Relaxed structures from a DFT study of N on O's site in amorphous In-Ga oxide (In:Ga = 1:5)

They can include metastable forms and reference structures, such as a clean host or a free molecule. Learned potentials proposed many of the starting structures, and made any amorphous part.

A periodic cell (Ga60In12NO107, charge +1), relaxed in r2SCAN:
180
Lattice="13.0556 0 0 0 13.0556 0 0 0 13.0556" pbc="T T T"
O 0.221 6.939 0.068
O 11.491 5.132 0.237
In 7.83 7.805 0.158
O 9.379 11.752 0.203
O 11.376 9.092 0.35
Ga 11.374 7.08 0.463
Ga 0.223 4.748 0.7
O 9.559 6.723 0.717
O 0.114 2.836 0.772
Ga 4.373 9.12 0.773
O 4.484 0.613 0.916
O 7.214 5.774 0.896
O 5.777 3.338 1.008
O 3.828 10.881 1.102
Ga 4.161 2.386 1.158
Ga 5.574 5.169 1.242
O 2.142 5.444 1.155
O 9.145 3.701 1.333
In 1.92 7.576 1.282
O 8.547 9.43 1.286
O 6.564 12.143 1.318
O 12.547 11.217 1.598
O 10.166 0.671 1.699
Ga 1.567 11.073 1.729
Ga 8.736 5.452 1.804
Ga 4.839 12.199 1.988
Ga 12.218 9.372 2.072
O 1.11 9.289 2.165
In 8.494 12.044 2.153
O 0.025 0.66 2.291
O 11.799 7.455 2.274
O 3.819 8.208 2.251
O 3.135 3.143 2.432
Ga 0.012 2.521 2.638
O 0.148 4.483 2.65
Ga 11.558 12.642 2.555
Ga 2.982 4.973 2.793
O 4.708 5.676 2.758
O 6.788 7.682 2.836
In 9.292 2.246 2.851
Ga 7.952 9.04 3.005
O 10.262 11.382 3.148
O 2.063 11.963 3.221
O 8.106 0.663 3.538
O 11.324 2.649 3.519
O 9.388 5.798 3.481
O 1.465 6.866 3.547
Ga 5.075 7.499 3.451
Ga 10.603 7.206 3.629
O 7.611 10.736 3.615
O 7.625 3.639 3.801
O 4.743 11.895 3.789
O 9.537 8.668 3.921
Ga 0.897 0.212 3.987
O 12.208 9.5 3.971
O 1.282 2.051 4.083
Ga 0.253 5.609 4.093
O 4.732 2.028 4.399
Ga 3.028 2.681 4.461
In 1.051 8.707 4.473
Ga 10.546 10.137 4.501
O 12.186 12.777 4.456
O 2.777 4.594 4.604
Ga 6.134 10.981 4.646
Ga 6.123 3.073 4.835
Ga 8.56 4.842 4.846
O 11.797 6.503 4.848
O 5.573 9.274 4.786
Ga 3.194 11.588 4.852
O 4.127 7.172 5.079
O 2.691 9.774 5.136
Ga 11.6 3.355 5.168
Ga 7.932 0.414 5.319
O 0.054 4.32 5.484
O 9.836 3.743 5.614
O 1.941 12.798 5.56
O 5.491 4.608 5.671
Ga 4.167 8.865 5.854
O 6.808 12.155 5.931
Ga 3.761 5.566 5.98
Ga 11.261 12.719 6.024
O 9.621 0.58 6.091
O 7.378 2.085 6.052
O 10.609 10.983 6.133
O 8 5.811 6.248
O 2.68 2.738 6.512
Ga 11.804 7.376 6.522
O 0.351 8.257 6.453
O 10.288 8.433 6.486
O 4.195 11.563 6.523
O 11.537 2.222 6.634
Ga 9.623 2.322 6.802
Ga 1.294 3.948 6.814
O 2.054 5.577 7.037
Ga 6.387 5.413 7.174
Ga 1.389 12.418 7.234
Ga 5.606 12.567 7.349
O 12.668 12.93 7.277
O 5.091 1.295 7.54
O 4.551 9.082 7.628
N 4.597 6.12 7.724
In 8.995 7.09 7.7
Ga 10.362 9.983 7.733
O 11.116 6.267 7.794
Ga 3.392 1.834 7.944
Ga 6.942 2.029 7.898
Ga 12.62 1.637 7.979
O 1.876 10.83 7.964
O 6.377 3.773 8.213
O 6.979 6.856 8.346
In 0.795 9.098 8.347
Ga 3.699 10.589 8.343
O 7.289 0.251 8.375
O 8.846 2.501 8.432
O 0.592 3.129 8.36
O 1.969 0.674 8.472
Ga 5.412 7.801 8.727
O 9.081 9.009 8.681
O 11.854 9.4 8.716
O 10.162 11.737 8.692
O 3.951 5.268 8.799
Ga 2.188 6.145 8.842
O 2.392 7.956 8.829
O 5.023 11.762 8.926
O 11.558 1.225 9.366
O 9.196 5.765 9.442
Ga 8.596 12.525 9.387
Ga 5.108 3.991 9.509
O 0.459 5.638 9.472
O 3.804 2.662 9.642
Ga 11.06 5.801 9.561
O 6.34 9.211 9.796
Ga 11.314 12.487 9.998
O 11.421 4.077 10.135
In 10.039 2.467 10.171
Ga 0.221 3.829 10.17
Ga 8.138 9.37 10.172
Ga 1.288 0.483 10.257
O 4.517 7.477 10.32
O 3.386 10.145 10.283
Ga 5.929 10.947 10.289
O 0.093 12.156 10.332
O 7.777 11.236 10.366
Ga 11.779 8.953 10.53
Ga 7.861 5.354 10.581
O 9.614 0.35 10.727
Ga 2.856 8.363 10.734
O 0.584 8.638 10.68
O 6.28 4.304 10.868
O 11.529 7.089 10.889
O 0.573 2.062 10.973
O 2.318 6.497 10.999
O 2.878 0.23 11.136
Ga 0.431 6.693 11.217
O 11.143 10.573 11.228
Ga 3.975 1.68 11.261
O 7.234 6.845 11.384
O 5.755 1.43 11.576
O 8.785 3.948 11.568
O 8.973 8.901 11.71
Ga 5.459 7.095 11.778
O 0.763 4.625 11.858
O 5.407 11.708 11.861
In 3.337 11.389 11.996
In 2.857 4.896 12.247
O 10.729 2.329 12.27
In 7.036 2.942 12.42
In 12.654 11.311 12.448
O 11.767 0.119 12.473
Ga 12.549 1.778 12.498
O 3.423 2.909 12.525
O 2.954 8.635 12.679
Ga 6.318 0.05 12.789
Ga 9.815 0.457 12.78
O 4.638 5.809 12.817
O 7.962 1.101 12.928
Ga 10.185 3.97 12.871
O 5.831 8.522 12.938
Ga 9.776 10.023 12.923
O 1.542 11.447 12.989

A periodic cell (Ga60In12NO107, charge +1), relaxed in HSE06:
180
Lattice="13.0556 0 0 0 13.0556 0 0 0 13.0556" pbc="T T T"
O 0.2 6.926 0.079
In 7.833 7.777 0.147
O 9.353 11.748 0.191
O 11.481 5.115 0.251
O 11.316 9.031 0.414
Ga 11.352 7.05 0.505
Ga 0.218 4.763 0.71
O 9.535 6.681 0.726
O 0.145 2.845 0.779
Ga 4.39 9.099 0.782
O 7.188 5.75 0.929
O 4.084 0.61 1.024
O 5.737 3.308 1.021
O 3.975 10.877 1.009
Ga 4.083 2.389 1.186
O 2.127 5.48 1.167
Ga 5.545 5.144 1.255
In 1.912 7.6 1.258
O 8.521 9.41 1.265
O 6.547 12.412 1.309
O 9.145 3.687 1.358
O 12.498 11.203 1.575
O 10.149 0.672 1.69
Ga 1.415 11.1 1.745
Ga 8.707 5.433 1.829
Ga 4.801 12.281 1.942
Ga 12.191 9.333 2.07
In 8.479 12.087 2.143
O 1.072 9.278 2.16
O 0.015 0.651 2.3
O 11.784 7.406 2.313
O 3.803 8.224 2.266
O 3.114 3.222 2.461
Ga 0.036 2.52 2.635
Ga 11.541 12.649 2.553
O 0.141 4.487 2.653
Ga 2.949 5.041 2.833
O 4.686 5.703 2.754
In 9.322 2.251 2.873
O 6.78 7.691 2.871
Ga 7.935 9.056 2.985
O 10.238 11.406 3.153
O 2.002 11.919 3.229
O 11.342 2.652 3.511
O 9.357 5.805 3.498
Ga 5.066 7.509 3.458
O 7.547 10.766 3.523
O 8.158 0.678 3.561
O 1.458 6.855 3.566
Ga 10.564 7.211 3.65
O 4.708 11.897 3.74
O 7.637 3.638 3.817
O 9.522 8.696 3.915
Ga 0.888 0.211 3.995
O 12.198 9.493 3.958
O 1.294 2.045 4.073
Ga 0.209 5.627 4.08
O 4.736 2.063 4.392
Ga 3.035 2.713 4.443
In 1.046 8.704 4.459
Ga 10.549 10.155 4.485
O 12.174 12.782 4.458
O 2.795 4.616 4.644
Ga 6.103 11.014 4.602
Ga 6.127 3.09 4.84
O 5.57 9.31 4.791
Ga 3.178 11.572 4.823
Ga 8.573 4.826 4.869
O 11.761 6.491 4.857
O 4.149 7.191 5.103
O 2.673 9.763 5.133
Ga 11.622 3.351 5.16
Ga 7.943 0.425 5.332
O 0.061 4.335 5.481
O 9.855 3.712 5.604
O 1.932 12.778 5.554
O 5.514 4.629 5.683
Ga 4.172 8.896 5.857
O 6.797 12.169 5.898
Ga 3.787 5.589 6.007
Ga 11.266 12.712 6.032
O 9.624 0.568 6.127
O 7.378 2.087 6.052
O 10.632 10.971 6.128
O 8.04 5.767 6.288
O 0.336 8.245 6.433
O 2.685 2.735 6.519
Ga 11.793 7.362 6.523
O 10.286 8.422 6.49
O 4.186 11.545 6.487
O 11.563 2.2 6.6
Ga 9.658 2.314 6.816
Ga 1.325 3.974 6.797
O 2.089 5.586 7.068
Ga 6.407 5.406 7.191
Ga 1.401 12.408 7.231
Ga 5.578 12.554 7.305
O 12.681 12.93 7.282
O 5.093 1.277 7.539
O 4.526 9.075 7.64
In 8.995 7.093 7.708
Ga 10.394 9.959 7.725
N 4.618 6.091 7.77
O 11.104 6.276 7.808
Ga 12.664 1.659 7.94
Ga 3.401 1.835 7.946
Ga 6.952 2.016 7.89
O 1.874 10.825 7.979
O 6.382 3.753 8.217
O 0.613 3.147 8.341
O 6.979 6.901 8.287
In 0.809 9.073 8.307
O 7.303 0.248 8.372
O 8.869 2.492 8.437
Ga 3.685 10.566 8.383
O 1.968 0.674 8.466
Ga 5.406 7.796 8.727
O 9.123 9.001 8.694
O 11.892 9.402 8.721
O 10.19 11.727 8.662
O 3.978 5.266 8.827
O 2.391 7.96 8.845
Ga 2.213 6.144 8.876
O 5.024 11.745 8.889
O 11.578 1.28 9.312
Ga 8.628 12.523 9.354
Ga 5.119 3.964 9.516
O 0.484 5.63 9.476
O 9.177 5.762 9.456
Ga 11.038 5.801 9.566
O 3.835 2.626 9.655
O 6.365 9.211 9.773
Ga 11.34 12.556 9.888
O 11.423 4.08 10.113
Ga 1.299 0.499 10.247
In 10.054 2.474 10.172
Ga 0.22 3.84 10.154
Ga 8.157 9.372 10.162
Ga 5.954 10.941 10.233
O 4.517 7.512 10.332
O 3.386 10.167 10.325
O 7.8 11.243 10.329
O 0.068 12.197 10.326
Ga 11.823 8.93 10.531
Ga 7.874 5.323 10.617
O 9.696 0.325 10.68
O 0.615 8.608 10.697
Ga 2.838 8.376 10.754
O 6.304 4.254 10.866
O 11.546 7.078 10.867
O 0.577 2.071 10.96
O 2.328 6.483 10.999
O 2.872 0.222 11.139
Ga 0.434 6.671 11.225
Ga 3.951 1.682 11.312
O 11.177 10.493 11.294
O 7.216 6.804 11.396
O 8.784 3.933 11.601
O 5.715 1.426 11.685
O 8.942 8.901 11.715
Ga 5.443 7.073 11.784
O 5.48 11.719 11.805
O 0.748 4.632 11.862
In 3.388 11.426 12.041
O 10.758 2.34 12.252
In 2.835 4.908 12.274
In 7.013 2.94 12.45
In 12.68 11.35 12.397
O 11.809 0.144 12.531
Ga 12.575 1.806 12.499
O 3.391 2.934 12.533
Ga 6.503 13.047 12.637
O 8.047 1.106 12.747
O 2.97 8.589 12.695
Ga 9.873 0.44 12.765
O 4.642 5.763 12.803
Ga 10.178 3.952 12.895
Ga 9.778 10.008 12.922
O 5.836 8.465 12.961
O 1.552 11.384 12.999

A periodic cell (Ga60In12NO107, net moment 1 μB), relaxed in r2SCAN:
180
Lattice="13.0556 0 0 0 13.0556 0 0 0 13.0556" pbc="T T T"
In 7.795 7.789 0.137
O 11.584 5.112 0.247
Ga 11.31 7.087 0.302
O 11.373 9.249 0.279
O 9.3 11.779 0.252
O 9.52 6.595 0.496
Ga 0.319 4.671 0.599
In 1.967 7.64 0.742
Ga 4.478 9.255 0.744
O 0.085 2.794 0.781
O 4.552 0.62 0.971
O 5.789 3.306 0.951
O 2.075 5.481 0.97
Ga 4.131 2.395 1.081
Ga 5.512 5.11 1.138
O 7.126 5.887 1.071
O 9.201 3.716 1.327
O 8.56 9.318 1.341
O 3.794 10.909 1.265
O 6.541 12.061 1.381
O 10.189 0.684 1.741
Ga 8.729 5.439 1.748
Ga 1.617 11.013 1.731
O 12.58 11.196 1.658
O 3.727 8.09 1.933
O 1.133 9.187 2.03
Ga 12.255 9.33 2.022
Ga 4.832 12.218 2.088
O 11.648 7.491 2.15
In 8.487 12.148 2.207
O 0.055 0.643 2.316
O 3.032 3.085 2.332
Ga 0.085 2.501 2.648
Ga 2.693 4.919 2.65
O 4.533 5.547 2.615
Ga 11.587 12.624 2.552
O 0.417 4.444 2.684
O 6.497 7.986 2.718
In 9.362 2.295 2.864
Ga 7.87 9.091 3.057
O 10.265 11.385 3.124
Ga 4.882 7.314 3.156
O 2.047 11.893 3.266
O 9.309 5.88 3.433
O 11.401 2.727 3.525
O 8.117 0.75 3.564
Ga 10.571 7.249 3.591
O 7.632 10.813 3.635
O 7.658 3.669 3.745
O 1.482 6.798 3.665
O 9.473 8.683 3.945
O 12.21 9.423 3.943
O 4.769 11.868 3.884
Ga 0.9 0.168 4.01
O 1.306 2.002 4.114
Ga 0.244 5.59 4.144
O 4.758 2.051 4.281
Ga 3.042 2.662 4.394
In 1.106 8.668 4.432
O 2.779 4.544 4.504
Ga 10.552 10.136 4.456
O 12.169 12.785 4.471
Ga 6.146 3.087 4.74
Ga 6.208 11.029 4.748
Ga 8.562 4.875 4.817
O 11.734 6.476 4.805
O 4.151 7.224 4.862
Ga 3.188 11.548 4.888
O 2.812 9.702 5.063
Ga 11.628 3.376 5.208
O 5.939 9.348 5.242
Ga 7.953 0.513 5.345
O 5.538 4.652 5.528
O 9.839 3.757 5.556
O 0.073 4.344 5.557
O 1.923 12.742 5.592
Ga 3.806 5.563 5.699
Ga 4.323 8.832 5.789
O 7.381 2.188 6.035
O 6.874 12.245 5.979
Ga 11.228 12.738 6.032
O 9.637 0.672 6.116
O 10.557 11.01 6.081
O 8.019 5.795 6.263
O 0.344 8.229 6.427
O 2.666 2.695 6.499
Ga 11.773 7.383 6.486
O 10.249 8.443 6.474
O 4.207 11.55 6.556
O 11.523 2.338 6.732
Ga 9.616 2.418 6.843
Ga 1.334 3.934 6.874
O 2.198 5.508 7.005
Ga 6.357 5.473 7.094
O 5.088 1.303 7.325
Ga 1.31 12.386 7.257
O 12.624 12.983 7.271
N 4.579 6.183 7.421
Ga 5.64 12.603 7.356
O 4.424 8.962 7.649
In 9.012 7.092 7.732
Ga 10.296 10.021 7.673
O 11.085 6.293 7.78
Ga 3.399 1.743 7.885
Ga 6.858 2.133 7.859
O 1.83 10.757 7.863
Ga 12.605 1.674 8.049
O 6.166 3.856 8.142
Ga 3.684 10.617 8.245
O 6.936 6.927 8.271
O 7.236 0.376 8.404
O 8.771 2.616 8.437
O 0.579 3.188 8.429
In 0.754 9.033 8.35
O 1.93 0.646 8.463
Ga 3.012 6.218 8.53
O 11.799 9.481 8.624
O 10.077 11.79 8.65
O 9.038 9.062 8.686
Ga 5.598 8.045 8.779
O 5.037 11.779 8.901
O 2.256 7.792 8.978
O 11.488 1.188 9.365
O 9.218 5.78 9.45
Ga 8.56 12.635 9.377
O 4.013 2.368 9.549
Ga 4.999 3.965 9.573
Ga 11.158 5.863 9.595
O 0.1 5.81 9.684
O 3.444 4.923 9.804
O 6.368 9.309 9.888
Ga 11.281 12.433 10.005
O 3.388 10.171 10.112
In 10.009 2.468 10.18
Ga 0.169 3.922 10.204
O 11.345 4.062 10.198
O 4.534 7.432 10.194
Ga 8.188 9.539 10.199
Ga 1.269 0.461 10.275
Ga 5.886 11.055 10.332
O 0.079 12.139 10.317
Ga 11.607 9.077 10.441
O 7.729 11.36 10.377
Ga 7.912 5.292 10.591
O 0.431 8.845 10.591
Ga 2.937 8.424 10.668
O 9.544 0.407 10.754
O 6.361 4.176 10.799
O 11.303 7.294 10.944
O 0.514 2.015 10.963
O 2.863 0.154 11.131
Ga 0.382 6.972 11.121
O 11.043 10.722 11.126
Ga 4.012 1.564 11.228
O 7.228 6.78 11.368
O 5.79 1.293 11.578
O 8.803 3.923 11.61
O 2.229 6.926 11.596
Ga 5.462 7.079 11.708
O 0.88 4.507 11.825
O 8.899 9.001 11.757
In 2.908 4.899 11.919
In 3.234 11.281 11.958
O 5.322 11.633 11.954
O 10.72 2.293 12.308
In 7.044 2.846 12.37
O 3.498 2.882 12.418
O 11.733 0.065 12.514
Ga 12.537 1.72 12.495
O 3.094 9.127 12.504
In 12.593 11.233 12.473
O 4.648 5.776 12.699
Ga 9.798 0.469 12.804
O 5.831 8.533 12.832
Ga 6.262 0.006 12.887
Ga 10.253 3.976 12.86
O 0.08 7.117 12.984
Ga 9.694 10.05 13.039
O 1.488 11.495 13.012
O 7.939 1.069 13.052

A periodic cell (Ga60In12NO107, net moment 1 μB), relaxed in HSE06:
180
Lattice="13.0556 0 0 0 13.0556 0 0 0 13.0556" pbc="T T T"
Ga 9.685 10.034 0.012
In 7.805 7.775 0.122
O 11.592 5.109 0.244
Ga 11.317 7.084 0.338
O 11.35 9.225 0.306
O 9.31 11.768 0.274
O 9.527 6.586 0.506
Ga 0.323 4.661 0.596
In 1.962 7.643 0.722
Ga 4.471 9.248 0.732
O 0.081 2.793 0.788
O 5.798 3.314 0.921
O 4.563 0.623 0.974
O 2.062 5.49 0.975
Ga 4.145 2.396 1.062
Ga 5.522 5.115 1.121
O 7.129 5.904 1.096
O 8.545 9.288 1.344
O 3.804 10.904 1.253
O 9.224 3.729 1.355
O 6.546 12.079 1.38
O 12.574 11.194 1.642
O 10.178 0.686 1.739
Ga 1.62 11.002 1.719
Ga 8.731 5.445 1.764
O 3.722 8.08 1.913
O 1.132 9.184 1.998
Ga 12.267 9.324 2.017
Ga 4.834 12.211 2.079
O 11.658 7.483 2.175
In 8.484 12.156 2.215
O 0.04 0.645 2.32
O 3.056 3.08 2.32
Ga 11.581 12.623 2.544
Ga 2.706 4.899 2.631
O 4.532 5.548 2.59
Ga 0.082 2.502 2.655
O 0.424 4.442 2.691
O 6.487 7.987 2.772
In 9.375 2.294 2.865
Ga 4.869 7.308 3.147
Ga 7.868 9.085 3.064
O 10.26 11.395 3.125
O 2.04 11.882 3.253
O 9.302 5.89 3.448
O 11.4 2.73 3.535
O 8.145 0.754 3.573
Ga 10.571 7.249 3.606
O 7.62 10.811 3.62
O 1.465 6.82 3.713
O 7.669 3.667 3.762
O 9.488 8.696 3.942
O 12.224 9.44 3.936
O 4.761 11.857 3.873
Ga 0.897 0.157 3.997
O 1.324 1.986 4.091
Ga 0.247 5.588 4.149
O 4.762 2.065 4.297
Ga 3.046 2.662 4.39
Ga 10.564 10.148 4.446
O 2.79 4.544 4.488
In 1.088 8.669 4.47
O 12.166 12.783 4.466
Ga 6.152 3.096 4.747
Ga 6.207 11.036 4.741
Ga 8.567 4.877 4.828
O 11.734 6.475 4.817
O 4.159 7.225 4.861
Ga 3.182 11.539 4.882
O 2.805 9.696 5.064
Ga 11.621 3.38 5.215
O 5.937 9.376 5.276
Ga 7.96 0.52 5.351
O 5.543 4.659 5.529
O 9.838 3.756 5.568
O 0.075 4.334 5.554
O 1.907 12.719 5.578
Ga 3.809 5.563 5.689
Ga 4.324 8.833 5.785
O 7.381 2.186 6.041
O 6.863 12.262 5.965
Ga 11.231 12.734 6.027
O 9.641 0.669 6.125
O 10.569 11.004 6.08
O 8.026 5.791 6.276
O 0.323 8.234 6.445
O 2.656 2.686 6.497
Ga 11.759 7.379 6.496
O 10.237 8.434 6.49
O 4.193 11.562 6.555
O 11.518 2.343 6.733
Ga 9.618 2.415 6.852
Ga 1.331 3.928 6.876
O 2.209 5.489 7.006
Ga 6.362 5.478 7.092
O 5.087 1.299 7.35
Ga 1.312 12.391 7.251
Ga 5.635 12.602 7.348
O 12.63 12.997 7.261
N 4.578 6.176 7.414
O 4.414 8.959 7.646
In 9.005 7.095 7.746
Ga 10.301 10.014 7.673
O 11.074 6.296 7.788
Ga 3.396 1.745 7.885
Ga 6.86 2.131 7.86
O 1.825 10.76 7.858
Ga 12.593 1.678 8.047
O 6.167 3.855 8.138
O 6.928 6.949 8.249
Ga 3.681 10.615 8.237
In 0.761 9.04 8.349
O 7.243 0.375 8.401
O 8.78 2.603 8.447
O 0.574 3.181 8.428
O 1.937 0.641 8.462
Ga 3.012 6.215 8.523
O 11.811 9.495 8.62
O 9.049 9.063 8.698
O 10.077 11.784 8.657
Ga 5.601 8.065 8.779
O 5.048 11.758 8.886
O 2.251 7.783 8.97
O 11.481 1.186 9.357
Ga 8.566 12.639 9.374
O 4 2.382 9.548
O 9.21 5.785 9.459
Ga 5.006 3.964 9.57
Ga 11.153 5.864 9.597
O 0.095 5.796 9.699
O 3.47 4.942 9.809
O 6.377 9.318 9.891
Ga 11.279 12.432 10
O 3.366 10.174 10.102
In 10.02 2.462 10.185
Ga 0.159 3.92 10.209
O 11.339 4.06 10.19
O 4.539 7.454 10.195
Ga 8.194 9.55 10.201
Ga 1.266 0.47 10.272
Ga 5.896 11.064 10.326
O 0.07 12.16 10.326
Ga 11.624 9.085 10.431
O 7.732 11.367 10.37
Ga 7.919 5.281 10.604
O 0.442 8.839 10.57
Ga 2.929 8.422 10.656
O 9.558 0.401 10.752
O 6.378 4.156 10.784
O 11.31 7.307 10.91
O 0.498 2.014 10.962
O 2.853 0.16 11.134
Ga 0.372 6.979 11.114
O 11.074 10.718 11.138
Ga 4 1.571 11.221
O 7.219 6.759 11.381
O 5.772 1.293 11.578
O 8.8 3.921 11.629
O 2.221 6.928 11.595
Ga 5.457 7.084 11.706
O 0.894 4.487 11.827
O 8.886 9.015 11.765
In 2.906 4.907 11.91
In 3.228 11.277 11.938
O 5.311 11.637 11.94
O 10.717 2.301 12.307
In 7.038 2.83 12.347
O 3.5 2.889 12.411
O 11.729 0.079 12.532
Ga 12.529 1.731 12.498
O 3.099 9.126 12.489
In 12.592 11.265 12.48
O 4.652 5.765 12.681
Ga 9.792 0.458 12.805
O 5.834 8.512 12.85
Ga 6.25 0.007 12.883
Ga 10.251 3.978 12.873
O 7.933 1.062 13.016
O 0.073 7.126 12.972
O 1.491 11.475 13.001

A periodic cell (Ga60In12NO107, charge -1), relaxed in r2SCAN:
180
Lattice="13.0556 0 0 0 13.0556 0 0 0 13.0556" pbc="T T T"
In 7.807 7.811 0.149
O 11.565 5.097 0.187
O 9.311 11.787 0.236
Ga 11.305 7.072 0.258
O 11.387 9.257 0.25
O 9.518 6.591 0.489
Ga 0.307 4.679 0.609
In 1.972 7.639 0.75
O 0.07 2.794 0.781
Ga 4.515 9.246 0.778
O 5.845 3.341 0.917
O 4.57 0.636 0.962
O 2.084 5.473 1.008
Ga 4.183 2.42 1.074
Ga 5.572 5.139 1.151
O 9.175 3.737 1.295
O 7.121 6.032 1.294
O 8.603 9.345 1.316
O 3.822 10.917 1.254
O 6.558 12.073 1.35
O 10.168 0.695 1.742
Ga 1.583 11.023 1.741
O 12.563 11.201 1.664
Ga 8.759 5.458 1.764
O 3.691 8.088 1.928
O 1.117 9.196 2.037
Ga 12.238 9.322 2.005
O 11.615 7.497 2.125
Ga 4.855 12.229 2.074
In 8.491 12.171 2.189
O 0.025 0.66 2.327
O 3.1 3.125 2.334
O 4.598 5.583 2.636
O 6.33 8.297 2.638
Ga 11.571 12.631 2.559
Ga 0.04 2.519 2.655
O 0.32 4.447 2.666
Ga 2.785 4.962 2.668
In 9.339 2.322 2.849
Ga 7.873 9.148 3.014
O 10.252 11.399 3.134
Ga 4.868 7.367 3.159
O 2.043 11.911 3.257
O 8.096 0.773 3.548
O 9.318 5.893 3.463
O 11.356 2.738 3.568
O 1.477 6.804 3.628
Ga 10.579 7.27 3.598
O 7.641 10.852 3.641
O 7.662 3.694 3.784
O 9.447 8.692 3.937
O 12.188 9.397 3.934
O 4.771 11.859 3.869
Ga 0.895 0.187 4.009
O 1.321 2.019 4.079
Ga 0.258 5.585 4.123
O 4.767 2.054 4.292
Ga 3.056 2.693 4.388
In 1.124 8.672 4.414
O 2.818 4.578 4.516
Ga 10.543 10.136 4.451
O 12.167 12.776 4.474
Ga 6.197 11.004 4.742
Ga 6.146 3.093 4.77
O 11.75 6.472 4.792
O 4.118 7.246 4.84
Ga 8.53 4.929 4.855
Ga 3.185 11.551 4.886
O 2.82 9.706 5.064
Ga 11.599 3.441 5.235
Ga 7.944 0.5 5.326
O 5.938 9.346 5.303
O 9.82 3.844 5.626
O 0.092 4.354 5.556
O 5.539 4.645 5.575
O 1.889 12.729 5.586
Ga 3.867 5.619 5.774
Ga 4.32 8.801 5.854
O 7.396 2.175 6.041
O 6.865 12.237 5.964
Ga 11.219 12.728 6.031
O 9.634 0.67 6.091
O 10.565 10.989 6.088
O 7.947 5.877 6.29
O 0.37 8.227 6.415
O 2.664 2.669 6.484
Ga 11.807 7.364 6.479
O 10.272 8.4 6.463
O 4.169 11.611 6.554
O 11.495 2.365 6.732
Ga 9.584 2.419 6.826
Ga 1.372 3.949 6.867
O 2.284 5.499 7.001
Ga 6.319 5.428 7.188
O 5.093 1.282 7.324
Ga 1.288 12.383 7.256
O 12.607 13.004 7.27
Ga 5.641 12.582 7.353
N 4.71 6.402 7.461
O 4.396 9.057 7.679
Ga 10.305 9.969 7.669
O 11.162 6.264 7.781
In 9.063 7.006 7.768
Ga 3.398 1.712 7.868
Ga 6.856 2.087 7.868
O 1.803 10.769 7.908
Ga 12.581 1.703 8.045
O 6.122 3.769 8.138
Ga 3.667 10.657 8.252
O 7.254 0.335 8.391
O 8.752 2.617 8.427
O 0.595 3.193 8.414
In 0.781 8.996 8.353
O 1.929 0.626 8.465
Ga 3.128 6.216 8.515
O 9.028 8.986 8.645
O 11.809 9.435 8.632
O 7.04 6.565 8.687
Ga 5.512 7.809 8.657
O 10.066 11.736 8.652
O 5.027 11.799 8.91
O 2.27 7.756 9.004
O 11.463 1.194 9.352
Ga 8.531 12.556 9.391
O 3.968 2.338 9.544
O 9.345 5.76 9.49
Ga 4.949 3.937 9.555
Ga 11.23 5.833 9.615
O 0.132 5.801 9.716
O 6.339 9.175 9.746
O 3.403 4.894 9.814
Ga 11.253 12.44 9.992
Ga 8.129 9.438 10.143
O 3.451 10.179 10.148
In 9.98 2.483 10.167
Ga 0.215 3.902 10.22
O 11.397 4.021 10.197
O 4.518 7.391 10.228
Ga 1.267 0.445 10.273
Ga 7.777 5.417 10.337
Ga 5.808 10.9 10.291
O 7.67 11.256 10.325
O 0.05 12.143 10.322
Ga 11.633 9.071 10.459
O 0.455 8.847 10.607
O 9.54 0.362 10.733
Ga 2.966 8.421 10.682
O 6.316 4.213 10.752
O 0.515 2.004 10.958
O 11.343 7.291 10.989
Ga 0.412 6.972 11.143
O 11.034 10.711 11.134
O 2.846 0.141 11.157
Ga 3.999 1.551 11.228
O 8.776 3.924 11.508
O 7.237 6.709 11.496
O 5.784 1.3 11.551
O 2.241 6.931 11.634
Ga 5.476 7.093 11.717
O 8.889 8.985 11.716
O 0.913 4.489 11.848
In 2.936 4.912 11.943
O 5.348 11.615 11.914
In 3.261 11.277 12.007
O 10.691 2.293 12.299
In 7.05 2.873 12.284
O 3.526 2.888 12.418
O 11.73 0.078 12.525
Ga 12.516 1.74 12.486
O 3.114 9.127 12.523
In 12.592 11.25 12.468
O 4.666 5.803 12.743
Ga 9.792 0.483 12.786
Ga 10.194 4.004 12.783
O 5.849 8.575 12.8
Ga 6.284 13.05 12.832
O 7.937 1.079 12.997
O 0.092 7.08 13.014
Ga 9.71 10.067 12.958
O 1.484 11.492 13.022
